Relaxed structures from a DFT study of these cases:
- solid Mo(C15H22)(CO)3 (C15H22 has SMILES Cc1ccc2c(c1)C(C)(C)CCCC2C); molecular crystal, 4 formula units per primitive cell, hypothetical packing copied from the Cr analogue
- gaseous Mo(C15H22)(CO)3 (C15H22 has SMILES Cc1ccc2c(c1)C(C)(C)CCCC2C); 4 formula units per primitive cell, hypothetical packing copied from the Cr analogue

They can include metastable forms, forms that only their symmetry keeps from distorting, and reference structures, such as a clean host or a free molecule. Many lattices were held, and may come from another functional.

The crystal (Mo(C15H22)(CO)3), relaxed in rev-vdW-DF2 with the lattice free:
{"group": "P2_12_12_1", "cell": {"a": 9.138, "b": 10.371, "c": 17.582}, "sites": [["C", "4a", 0.0161, 0.3261, 0.8916], ["C", "4a", 0.0167, 0.1242, 0.7067], ["C", "4a", 0.0243, 0.4313, 0.3294], ["C", "4a", 0.0403, 0.1821, 0.6266], ["C", "4a", 0.0792, 0.0451, 0.5065], ["C", "4a", 0.0938, 0.9319, 0.378], ["C", "4a", 0.1051, 0.3209, 0.6302], ["C", "4a", 0.1138, 0.6964, 0.9081], ["C", "4a", 0.1197, 0.7247, 0.1561], ["C", "4a", 0.1247, 0.9927, 0.0338], ["C", "4a", 0.1285, 0.8733, 0.1595], ["C", "4a", 0.1391, 0.0986, 0.5752], ["C", "4a", 0.1616, 0.9779, 0.451], ["C", "4a", 0.1878, 0.0419, 0.9669], ["C", "4a", 0.206, 0.6884, 0.5424], ["C", "4a", 0.2085, 0.9246, 0.0898], ["C", "4a", 0.2399, 0.3447, 0.6797], ["C", "4a", 0.2487, 0.1748, 0.1736], ["H", "4a", 0.0087, 0.0102, 0.0435], ["H", "4a", 0.0165, 0.384, 0.6516], ["H", "4a", 0.0231, 0.5376, 0.3298], ["H", "4a", 0.0253, 0.4206, 0.1162], ["H", "4a", 0.0308, 0.6941, 0.1945], ["H", "4a", 0.0376, 0.5553, 0.0043], ["H", "4a", 0.0444, 0.6938, 0.7583], ["H", "4a", 0.0488, 0.5354, 0.7975], ["H", "4a", 0.0686, 0.3992, 0.2744], ["H", "4a", 0.0863, 0.6957, 0.0981], ["H", "4a", 0.1012, 0.3981, 0.3734], ["H", "4a", 0.1112, 0.745, 0.9639], ["H", "4a", 0.1148, 0.0029, 0.3325], ["H", "4a", 0.118, 0.1007, 0.7372], ["H", "4a", 0.1197, 0.0947, 0.9266], ["H", "4a", 0.1275, 0.3529, 0.5713], ["H", "4a", 0.1413, 0.8391, 0.3602], ["H", "4a", 0.1687, 0.6025, 0.9146], ["H", "4a", 0.1809, 0.7555, 0.8695], ["H", "4a", 0.1929, 0.8989, 0.2102], ["H", "4a", 0.2149, 0.3198, 0.7393], ["H", "4a", 0.239, 0.5503, 0.1795], ["Mo", "4a", 0.1796, 0.8689, 0.5727], ["O", "4a", 0.1367, 0.3084, 0.8701], ["O", "4a", 0.2045, 0.1906, 0.236], ["O", "4a", 0.2222, 0.5798, 0.5243]]}

A free molecule (18 C, 22 H, 1 Mo and 3 O atoms), relaxed in rev-vdW-DF2:
44
pbc="F F F"
H 2.724 -1.075 2.025
H 3.203 -2.51 1.096
H 1.826 -2.614 2.205
H -1.39 0.436 -3.636
H -1.471 1.69 -2.388
H -2.526 0.244 -2.285
H 0.983 0.148 -3.448
H 1.817 -0.015 -1.89
H 0.955 1.484 -2.264
H -3.956 1.222 2.199
H -3.33 2.632 1.311
H -2.863 2.367 3.01
H 0.238 -3.615 -2.268
H 1.432 -2.326 -2.388
H -0.017 -3.183 0.191
H 1.627 -3.623 -0.29
H -0.822 -1.71 -3.227
H -1.536 -1.997 -1.637
H 2.073 -1.048 -0.414
H -1.221 0.5 3.605
H 0.609 -0.955 2.827
H -2.21 1.428 -0.475
O 0.67 3.808 3.519
O 0.353 4.118 -0.808
O 3.492 1.595 0.936
C 0.579 3.031 2.646
C 0.382 3.232 -0.039
C 2.328 1.677 1.048
C 2.339 -1.954 1.487
C -1.521 0.604 -2.557
C 0.921 0.39 -2.374
C -3.071 1.865 2.054
C 0.521 -2.636 -1.844
C 0.868 -2.826 -0.369
C -0.613 -1.656 -2.144
C 1.43 -1.563 0.316
C -0.407 -0.152 -1.803
C -1.053 0.378 2.533
C -0.011 -0.458 2.085
C -1.588 0.882 0.231
C -1.895 1.045 1.603
C 0.296 -0.615 0.694
C -0.535 0.045 -0.277
Mo 0.369 1.711 1.203

A free molecule (18 C, 22 H, 1 Mo and 3 O atoms), relaxed in rev-vdW-DF2:
44
pbc="F F F"
H 0.983 3.398 -0.22
H -0.062 3.9 -1.567
H 1.451 3.044 -1.912
H -2.95 -2.576 -0.214
H -1.753 -2.552 1.091
H -1.292 -3.118 -0.547
H -2.406 1.031 0.247
H -2.428 -0.237 1.479
H -3.577 -0.293 0.111
H 3.312 -3.264 0.471
H 2.363 -3.204 1.976
H 3.843 -2.225 1.815
H -2.219 0.371 -3.633
H -2.732 1.101 -2.115
H 0.183 0.835 -3.074
H -0.825 2.287 -3.15
H -2.764 -1.382 -2.117
H -1.027 -1.444 -2.432
H -1.088 1.998 -0.56
H 3.807 -0.074 0.496
H 2.463 1.699 -0.575
H 0.292 -2.519 0.848
O -0.768 2.836 2.403
O 3.119 1.419 3.882
O -0.397 -1.165 4.21
C -0.095 1.89 2.232
C 2.316 1.019 3.129
C 0.137 -0.585 3.342
C 0.604 3.1 -1.209
C -1.892 -2.382 0.012
C -2.542 -0.044 0.401
C 2.959 -2.599 1.278
C -1.914 0.524 -2.583
C -0.642 1.369 -2.565
C -1.814 -0.852 -1.926
C -0.184 1.788 -1.152
C -1.56 -0.931 -0.392
C 2.74 -0.239 0.329
C 1.969 0.773 -0.29
C 0.748 -1.59 0.512
C 2.151 -1.467 0.71
C 0.56 0.643 -0.474
C -0.08 -0.599 -0.103
Mo 1.012 0.319 1.833

A free molecule (18 C, 22 H, 1 Mo and 3 O atoms), relaxed in rev-vdW-DF2:
44
pbc="F F F"
H 1.251 -3.207 0.772
H -0.06 -3.778 1.828
H 1.187 -2.709 2.49
H -3.183 2.166 -0.827
H -1.68 2.229 -1.763
H -1.751 2.946 -0.121
H -2.14 -1.354 -0.786
H -1.982 -0.176 -2.094
H -3.445 -0.188 -1.07
H 2.795 3.704 0.053
H 2.473 3.294 -1.647
H 3.918 2.643 -0.834
H -3.087 -0.44 2.922
H -3.086 -1.315 1.394
H -0.595 -0.643 3.077
H -1.426 -2.202 2.993
H -3.37 1.145 1.175
H -1.794 1.431 1.919
H -0.979 -2.087 0.419
H 3.741 0.597 0.585
H 2.363 -1.296 1.385
H 0.21 2.482 -0.985
O -0.141 -2.682 -2.608
O 4.101 -1.894 -2.27
O 1.521 1.053 -4.277
C 0.492 -1.781 -2.202
C 3.131 -1.302 -1.984
C 1.529 0.52 -3.233
C 0.58 -2.916 1.594
C -2.088 2.105 -0.747
C -2.349 -0.316 -1.067
C 2.858 2.897 -0.697
C -2.491 -0.616 2.01
C -1.184 -1.299 2.408
C -2.356 0.721 1.283
C -0.306 -1.726 1.212
C -1.715 0.738 -0.138
C 2.662 0.615 0.421
C 1.864 -0.469 0.884
C 0.654 1.645 -0.451
C 2.068 1.702 -0.245
C 0.464 -0.531 0.663
C -0.184 0.591 0.002
Mo 1.531 -0.297 -1.443
